Relaxed crystal structures

YMnFeO4 (P2/m), relaxed in r2SCAN:
{"group": "P2/m", "cell": {"a": 6.072, "b": 3.486, "c": 8.613, "beta": 103.64}, "sites": [["Y", "1a", 0, 0, 0], ["Y", "1e", 0.5, 0.5, 0], ["Fe", "2m", 0.2076, 0, 0.6403], ["Mn", "2n", 0.712, 0.5, 0.6409], ["O", "2m", 0.2927, 0, 0.8717], ["O", "2n", 0.7899, 0.5, 0.8783], ["O", "2n", 0.3584, 0.5, 0.6113], ["O", "2m", 0.8876, 0, 0.6193]]}

Y3CoFe3O10 (C2/m), relaxed in r2SCAN:
{"group": "C2/m", "cell": {"a": 39.91, "b": 3.497, "c": 6.049, "beta": 92.85}, "sites": [["Y", "4i", 0.1084, 0, 0.2031], ["Y", "4i", 0.5978, 0, 0.7005], ["Y", "4i", 0.2561, 0, 0.2537], ["Fe", "4i", 0.0278, 0, 0.8417], ["Fe", "4i", 0.176, 0, 0.5656], ["Fe", "4i", 0.6771, 0, 0.0671], ["Co", "4i", 0.5307, 0, 0.3366], ["O", "4i", 0.0755, 0, 0.8758], ["O", "4i", 0.5792, 0, 0.3461], ["O", "4i", 0.5265, 0, 0.6811], ["O", "4i", 0.0221, 0, 0.172], ["O", "4i", 0.1281, 0, 0.5646], ["O", "4i", 0.6292, 0, 0.0199], ["O", "4i", 0.1714, 0, 0.227], ["O", "4i", 0.6815, 0, 0.7305], ["O", "4i", 0.2237, 0, 0.5509], ["O", "4i", 0.7252, 0, 0.0958]]}

YMn3O5 (P63/mmc), relaxed in r2SCAN:
{"group": "P6_3/mmc", "cell": {"a": 3.48, "c": 22.007}, "sites": [["Y", "2a", 0, 0, 0], ["Mn", "2b", 0, 0, 0.25], ["Mn", "4f", "1/3", "2/3", 0.1402], ["O", "4f", "1/3", "2/3", 0.0488], ["O", "4e", 0, 0, 0.1634], ["O", "2c", "1/3", "2/3", 0.25]]}

YMn3O5 (P3m1), relaxed in r2SCAN:
{"group": "P3m1", "cell": {"a": 3.463, "c": 11.039}, "sites": [["Y", "1a", 0, 0, 0], ["O", "1b", "1/3", "2/3", 0.0967], ["Mn", "1b", "1/3", "2/3", 0.2795], ["O", "1a", 0, 0, 0.324], ["Mn", "1a", 0, 0, 0.4975], ["O", "1b", "1/3", "2/3", 0.4901], ["O", "1a", 0, 0, 0.6717], ["Mn", "1c", "2/3", "1/3", 0.719], ["O", "1c", "2/3", "1/3", 0.9005]]}

YMn3O5 (R3m), relaxed in r2SCAN:
{"group": "R3m", "cell": {"a": 3.472, "c": 33.139}, "sites": [["Y", "3a", 0, 0, 0], ["Mn", "3a", 0, 0, 0.1662], ["Mn", "3a", 0, 0, 0.4265], ["Mn", "3a", 0, 0, 0.5731], ["O", "3a", 0, 0, 0.3658], ["O", "3a", 0, 0, 0.1086], ["O", "3a", 0, 0, 0.499], ["O", "3a", 0, 0, 0.2235], ["O", "3a", 0, 0, 0.6339]]}

YMn3O5 (R-3m), relaxed in r2SCAN:
{"group": "R-3m", "cell": {"a": 3.472, "c": 66.28}, "sites": [["Y", "3a", 0, 0, 0], ["Y", "3b", 0, 0, 0.5], ["Mn", "6c", 0, 0, 0.0832], ["Mn", "6c", 0, 0, 0.2867], ["Mn", "6c", 0, 0, 0.2135], ["O", "6c", 0, 0, 0.3171], ["O", "6c", 0, 0, 0.0543], ["O", "6c", 0, 0, 0.2504], ["O", "6c", 0, 0, 0.1118], ["O", "6c", 0, 0, 0.183]]}

YMn3O5 (P3m1), relaxed in r2SCAN:
{"group": "P3m1", "cell": {"a": 3.472, "c": 33.14}, "sites": [["Y", "1a", 0, 0, 0], ["Y", "1c", "2/3", "1/3", 0.3333], ["Y", "1b", "1/3", "2/3", 0.6666], ["Mn", "1b", "1/3", "2/3", 0.0932], ["Mn", "1a", 0, 0, 0.1663], ["Mn", "1b", "1/3", "2/3", 0.2398], ["Mn", "1a", 0, 0, 0.4265], ["Mn", "1c", "2/3", "1/3", 0.4996], ["Mn", "1a", 0, 0, 0.5731], ["Mn", "1c", "2/3", "1/3", 0.7601], ["Mn", "1a", 0, 0, 0.8336], ["Mn", "1c", "2/3", "1/3", 0.9067], ["O", "1b", "1/3", "2/3", 0.0326], ["O", "1a", 0, 0, 0.1087], ["O", "1b", "1/3", "2/3", 0.1658], ["O", "1a", 0, 0, 0.2236], ["O", "1b", "1/3", "2/3", 0.3006], ["O", "1a", 0, 0, 0.3659], ["O", "1c", "2/3", "1/3", 0.442], ["O", "1a", 0, 0, 0.4992], ["O", "1c", "2/3", "1/3", 0.557], ["O", "1a", 0, 0, 0.6339], ["O", "1c", "2/3", "1/3", 0.6994], ["O", "1a", 0, 0, 0.7761], ["O", "1c", "2/3", "1/3", 0.8331], ["O", "1a", 0, 0, 0.891], ["O", "1c", "2/3", "1/3", 0.9674]]}

Y2CoMn3O8 (Pm), relaxed in r2SCAN:
{"group": "Pm", "cell": {"a": 6.078, "b": 3.485, "c": 8.491, "beta": 103.92}, "sites": [["Y", "1a", 0, 0, 0.005], ["Y", "1b", 0.4862, 0.5, 0.9705], ["Mn", "1a", 0.2065, 0, 0.6356], ["Mn", "1a", 0.7722, 0, 0.3515], ["Mn", "1b", 0.711, 0.5, 0.6377], ["Co", "1b", 0.2818, 0.5, 0.3566], ["O", "1a", 0.2683, 0, 0.8624], ["O", "1a", 0.6923, 0, 0.1103], ["O", "1b", 0.798, 0.5, 0.8655], ["O", "1b", 0.2129, 0.5, 0.1189], ["O", "1b", 0.3806, 0.5, 0.6488], ["O", "1b", 0.6166, 0.5, 0.4081], ["O", "1a", 0.8714, 0, 0.6184], ["O", "1a", 0.1402, 0, 0.4043]]}

YMn2O4 (R3m), relaxed in r2SCAN:
{"group": "R3m", "cell": {"a": 3.515, "c": 24.913}, "sites": [["Y", "3a", 0, 0, 0], ["Mn", "3a", 0, 0, 0.2104], ["Mn", "3a", 0, 0, 0.782], ["O", "3a", 0, 0, 0.1162], ["O", "3a", 0, 0, 0.291], ["O", "3a", 0, 0, 0.7068], ["O", "3a", 0, 0, 0.8584]]}

YCo2GaO5 (P63/mmc), relaxed in r2SCAN:
{"group": "P6_3/mmc", "cell": {"a": 3.418, "c": 21.698}, "sites": [["Y", "2a", 0, 0, 0], ["Ga", "2b", 0, 0, 0.25], ["Co", "4f", "1/3", "2/3", 0.1402], ["O", "4f", "1/3", "2/3", 0.0506], ["O", "4e", 0, 0, 0.1622], ["O", "2c", "1/3", "2/3", 0.25]]}

YMn3O5 (P3m1), relaxed in r2SCAN:
{"group": "P3m1", "cell": {"a": 3.472, "c": 22.051}, "sites": [["Y", "1a", 0, 0, 0], ["Y", "1c", "2/3", "1/3", 0.3819], ["Mn", "1b", "1/3", "2/3", 0.1317], ["Mn", "1a", 0, 0, 0.2415], ["Mn", "1b", "1/3", "2/3", 0.5222], ["Mn", "1c", "2/3", "1/3", 0.6322], ["Mn", "1b", "1/3", "2/3", 0.7426], ["Mn", "1c", "2/3", "1/3", 0.8591], ["O", "1b", "1/3", "2/3", 0.0462], ["O", "1a", 0, 0, 0.1324], ["O", "1b", "1/3", "2/3", 0.2179], ["O", "1a", 0, 0, 0.3328], ["O", "1b", "1/3", "2/3", 0.431], ["O", "1c", "2/3", "1/3", 0.5459], ["O", "1b", "1/3", "2/3", 0.6332], ["O", "1c", "2/3", "1/3", 0.7189], ["O", "1b", "1/3", "2/3", 0.8338], ["O", "1c", "2/3", "1/3", 0.9506]]}

YMn3O5 (P63/mmc), relaxed in r2SCANh:
{"group": "P6_3/mmc", "cell": {"a": 3.481, "c": 22.034}, "sites": [["Y", "2a", 0, 0, 0], ["Mn", "2b", 0, 0, 0.25], ["Mn", "4f", "1/3", "2/3", 0.1403], ["O", "4f", "1/3", "2/3", 0.0487], ["O", "4e", 0, 0, 0.1642], ["O", "2c", "1/3", "2/3", 0.25]]}
